Relaxed crystal structures

SmCo2In (Pmma), relaxed in r2SCAN:
{"group": "Pmma", "cell": {"a": 5.051, "b": 4.01, "c": 7.398}, "sites": [["Sm", "2e", 0.25, 0, 0.2941], ["Co", "2b", 0, 0.5, 0], ["Co", "2e", 0.25, 0, 0.9221], ["In", "2f", 0.25, 0.5, 0.6562]]}

PrCo2Ga (Pmma), relaxed in r2SCAN:
{"group": "Pmma", "cell": {"a": 5.032, "b": 3.978, "c": 7.206}, "sites": [["Pr", "2e", 0.25, 0, 0.3214], ["Co", "2b", 0, 0.5, 0], ["Co", "2e", 0.25, 0, 0.9232], ["Ga", "2f", 0.25, 0.5, 0.6943]]}

PrN (Fm-3m), no spin, relaxed in r2SCAN:
{"group": "Fm-3m", "cell": {"a": 5.216}, "sites": [["Pr", "4a", 0, 0, 0], ["N", "4b", 0.5, 0.5, 0.5]]}

HoCo2In (Pmma), relaxed in r2SCAN:
{"group": "Pmma", "cell": {"a": 4.958, "b": 3.989, "c": 7.218}, "sites": [["Ho", "2e", 0.25, 0, 0.2876], ["Co", "2b", 0, 0.5, 0], ["Co", "2e", 0.25, 0, 0.916], ["In", "2f", 0.25, 0.5, 0.6459]]}

HoCo2Ga (Pmma), relaxed in r2SCAN:
{"group": "Pmma", "cell": {"a": 4.834, "b": 3.948, "c": 6.763}, "sites": [["Ho", "2e", 0.25, 0, 0.3131], ["Co", "2b", 0, 0.5, 0], ["Co", "2e", 0.25, 0, 0.8989], ["Ga", "2f", 0.25, 0.5, 0.6607]]}

PrCo2Al (Pmma), relaxed in r2SCAN:
{"group": "Pmma", "cell": {"a": 5.086, "b": 3.98, "c": 7.227}, "sites": [["Pr", "2e", 0.25, 0, 0.3184], ["Co", "2b", 0, 0.5, 0], ["Co", "2e", 0.25, 0, 0.9211], ["Al", "2f", 0.25, 0.5, 0.6935]]}

LaCo2Al (Pmma), relaxed in r2SCAN:
{"group": "Pmma", "cell": {"a": 5.268, "b": 3.948, "c": 7.158}, "sites": [["La", "2e", 0.25, 0, 0.3172], ["Co", "2b", 0, 0.5, 0], ["Co", "2e", 0.25, 0, 0.9263], ["Al", "2f", 0.25, 0.5, 0.7055]]}

NdCo2Al (Pmma), relaxed in r2SCAN:
{"group": "Pmma", "cell": {"a": 5.053, "b": 3.976, "c": 7.155}, "sites": [["Nd", "2e", 0.25, 0, 0.3168], ["Co", "2b", 0, 0.5, 0], ["Co", "2e", 0.25, 0, 0.9176], ["Al", "2f", 0.25, 0.5, 0.6877]]}

NdCo2Al (R-3m), relaxed in r2SCAN:
{"group": "R-3m", "cell": {"a": 5.219, "c": 25.335}, "sites": [["Nd", "3a", 0, 0, 0], ["Nd", "6c", 0, 0, 0.1365], ["Al", "3b", 0, 0, 0.5], ["Al", "6c", 0, 0, 0.3322], ["Co", "18h", 0.4977, 0.5023, 0.0805]]}

NdCo2Al (C2/m), relaxed in r2SCAN:
{"group": "C2/m", "cell": {"a": 9.276, "b": 5.334, "c": 8.894, "beta": 112.27}, "sites": [["Nd", "2a", 0, 0, 0], ["Nd", "4i", 0.1365, 0, 0.4288], ["Al", "2d", 0, 0.5, 0.5], ["Al", "4i", 0.5736, 0, 0.2192], ["Co", "4i", 0.3013, 0, -0.0101], ["Co", "8j", 0.3254, 0.2352, 0.2308]]}
